Relaxed structures from a DFT study of these cases:
- interstitial Cl in TaSi2 (P6222)
- off-center Cl on Ta's site in TaSi2 (P6222)
- Cl on Si's site in TaSi2 (P6222)

They can include metastable forms and reference structures, such as a clean host or a free molecule. Learned potentials proposed many of the starting structures, and made any amorphous part.

A periodic cell (ClSi161Ta81), relaxed in r2SCAN:
243
Lattice="14.3266 0 0 -7.1633 12.4072 0 0 0 19.6811" pbc="T T T"
Si 1.119 3.552 0.915
Si 1.15 0.659 1.1
Si 5.911 0.66 1.089
Si 10.688 0.659 1.094
Ta -1.186 2.071 1.088
Ta 3.561 2.081 1.141
Ta 8.355 2.072 1.097
Si 6.029 3.483 1.105
Si 10.797 3.476 1.091
Si -1.273 4.802 1.094
Si 3.53 4.808 1.092
Si 8.297 4.792 1.094
Ta 1.174 6.195 1.089
Ta 5.963 6.201 1.101
Ta 10.742 6.2 1.092
Si -1.143 7.622 1.084
Si 3.643 7.626 1.092
Si 8.412 7.612 1.094
Si -3.636 8.922 1.09
Si 1.133 8.926 1.09
Si 5.912 8.928 1.094
Ta -5.962 10.338 1.1
Ta -1.187 10.341 1.088
Ta 3.584 10.344 1.09
Si -3.517 11.735 1.094
Si 6.024 11.748 1.091
Si 1.252 11.754 1.092
Si -0.026 1.253 3.277
Si 4.802 1.253 3.283
Si 9.551 1.309 3.28
Si 7.152 2.828 3.284
Si 11.95 2.828 3.276
Cl 2.388 2.932 3.28
Ta 0.019 4.138 3.277
Ta 4.757 4.138 3.283
Ta 9.551 4.134 3.28
Si -2.385 5.446 3.28
Si 7.161 5.446 3.28
Si 2.388 5.644 3.28
Si 9.551 6.948 3.28
Si -0.008 6.975 3.277
Si 4.784 6.975 3.283
Ta -2.385 8.263 3.28
Ta 2.388 8.297 3.28
Ta 7.161 8.263 3.281
Si -4.776 9.562 3.28
Si -0.001 9.589 3.28
Si 4.776 9.589 3.281
Si -2.376 11.068 3.281
Si 2.388 11.092 3.28
Si 7.152 11.068 3.279
Ta -4.776 12.31 3.28
Ta -0.003 12.398 3.282
Ta 4.778 12.398 3.279
Ta 1.214 2.081 5.419
Si 3.626 0.659 5.46
Si 8.414 0.659 5.467
Si 13.191 0.66 5.472
Ta 5.961 2.071 5.473
Ta 10.747 2.072 5.464
Si -1.253 3.483 5.455
Si 8.305 3.476 5.469
Si 1.245 4.808 5.468
Si 6.049 4.802 5.467
Si 10.805 4.792 5.467
Ta -1.187 6.201 5.46
Ta 3.601 6.195 5.472
Ta 8.36 6.2 5.468
Si -3.637 7.612 5.466
Si 1.133 7.626 5.469
Si 5.918 7.622 5.477
Si -1.137 8.928 5.466
Si 3.642 8.926 5.47
Si 8.412 8.922 5.471
Ta -3.589 10.338 5.46
Ta 1.191 10.344 5.47
Ta 5.962 10.341 5.472
Si -6.034 11.735 5.466
Si -1.248 11.748 5.469
Si 3.523 11.754 5.468
Si 3.656 3.552 5.645
Si 1.148 0.666 7.636
Ta -1.182 2.073 7.645
Si 1.254 3.464 7.647
Si -1.248 4.79 7.647
Ta 1.202 6.2 7.648
Si 5.913 0.658 7.658
Si 10.69 0.66 7.653
Ta 3.591 2.058 7.683
Ta 8.36 2.069 7.655
Si 6.038 3.48 7.669
Si 10.807 3.479 7.651
Si 3.535 4.829 7.708
Si 8.306 4.795 7.657
Ta -3.579 6.204 7.653
Ta 5.977 6.209 7.664
Si -1.134 7.614 7.651
Si 3.647 7.622 7.659
Si 8.419 7.616 7.657
Si -3.637 8.926 7.651
Si 1.14 8.928 7.655
Si 5.916 8.93 7.659
Ta -5.966 10.342 7.655
Ta -1.189 10.338 7.654
Ta 3.586 10.342 7.655
Si -3.519 11.744 7.652
Si 1.253 11.753 7.655
Si 6.029 11.753 7.656
Ta 2.39 0.002 9.835
Ta 11.941 0.001 9.839
Si 0.003 1.312 9.837
Si 9.554 1.311 9.841
Si 2.389 2.829 9.847
Si 7.171 2.82 9.848
Si 11.944 2.821 9.838
Ta 0.004 4.137 9.834
Ta 9.556 4.132 9.84
Si -2.384 5.446 9.838
Si 7.168 5.444 9.845
Si 0.001 6.959 9.838
Si 4.779 6.963 9.848
Si 9.555 6.958 9.841
Ta -2.385 8.27 9.839
Ta 2.39 8.271 9.842
Ta 7.165 8.27 9.842
Si -4.773 9.581 9.841
Si 0.002 9.583 9.841
Si 4.777 9.584 9.842
Si -2.386 11.093 9.842
Si 2.39 11.095 9.841
Si 7.166 11.098 9.84
Ta 0.003 12.406 9.843
Si 4.783 1.306 9.854
Ta 4.782 4.132 9.852
Si 2.378 5.453 9.859
Si 3.638 0.656 12.028
Si 8.417 0.656 12.029
Si 13.193 0.656 12.024
Ta 1.195 2.067 12.026
Ta 5.971 2.068 12.033
Ta 10.747 2.068 12.026
Si -1.25 3.48 12.022
Si 3.524 3.478 12.03
Si 8.302 3.481 12.029
Si 1.248 4.79 12.03
Si 6.031 4.792 12.033
Si 10.805 4.792 12.026
Ta -1.193 6.204 12.025
Ta 3.582 6.205 12.032
Ta 8.359 6.205 12.029
Si -3.638 7.617 12.026
Si 1.136 7.618 12.027
Si 5.914 7.616 12.03
Si -1.136 8.928 12.026
Si 3.641 8.928 12.028
Si 8.416 8.928 12.028
Ta -3.581 10.34 12.028
Ta 1.194 10.34 12.027
Ta 5.971 10.34 12.027
Si -6.024 11.751 12.025
Si -1.251 11.751 12.029
Si 3.525 11.752 12.026
Si 1.138 0.656 14.214
Si 5.909 0.656 14.218
Si 10.685 0.656 14.212
Ta 3.58 2.067 14.215
Ta 8.355 2.068 14.216
Ta 13.131 2.068 14.208
Si 1.251 3.478 14.211
Si 6.026 3.48 14.22
Si 10.8 3.481 14.212
Si -1.256 4.792 14.209
Si 3.528 4.79 14.211
Si 8.297 4.792 14.216
Ta 1.194 6.205 14.21
Ta 5.969 6.204 14.217
Ta 10.743 6.205 14.213
Si -1.138 7.616 14.211
Si 3.64 7.618 14.215
Si 8.414 7.617 14.215
Si -3.641 8.928 14.214
Si 1.135 8.928 14.213
Si 5.911 8.928 14.215
Ta -5.97 10.34 14.213
Ta -1.196 10.34 14.215
Ta 3.581 10.34 14.214
Si -3.527 11.751 14.217
Si 1.251 11.752 14.215
Si 6.027 11.751 14.212
Ta 2.386 0.002 16.406
Ta 7.161 0.001 16.403
Si -0.008 1.306 16.387
Si 4.772 1.312 16.404
Si 9.548 1.311 16.4
Si 2.386 2.829 16.394
Si 7.158 2.821 16.404
Si 11.932 2.82 16.394
Ta -0.007 4.132 16.389
Ta 4.772 4.137 16.407
Ta 9.546 4.132 16.401
Si -2.392 5.444 16.396
Si 7.159 5.446 16.404
Si 2.397 5.453 16.382
Si -0.003 6.963 16.393
Si 4.775 6.959 16.403
Si 9.547 6.958 16.4
Ta -2.39 8.27 16.399
Ta 2.386 8.271 16.4
Ta 7.161 8.27 16.402
Si -4.778 9.581 16.401
Si -0.002 9.584 16.399
Si 4.774 9.583 16.4
Si -2.391 11.098 16.401
Si 2.385 11.095 16.401
Si 7.161 11.093 16.4
Ta 4.773 12.406 16.399
Si 1.241 4.829 18.533
Si 3.627 0.666 18.606
Si 8.412 0.66 18.589
Si 13.189 0.658 18.584
Ta 1.185 2.058 18.558
Ta 5.958 2.073 18.597
Ta 10.742 2.069 18.586
Si -1.262 3.48 18.573
Si 3.521 3.464 18.594
Si 8.295 3.479 18.59
Si 6.024 4.79 18.594
Si 10.796 4.795 18.585
Ta -1.202 6.209 18.577
Ta 3.573 6.2 18.593
Ta 8.354 6.204 18.588
Si -3.643 7.616 18.585
Si 1.129 7.622 18.583
Si 5.909 7.614 18.59
Si -1.14 8.93 18.583
Si 3.635 8.928 18.586
Si 8.412 8.926 18.59
Ta -3.586 10.342 18.587
Ta 1.19 10.342 18.587
Ta 5.964 10.338 18.588
Si -6.032 11.744 18.59
Si -1.254 11.753 18.585
Si 3.522 11.753 18.587
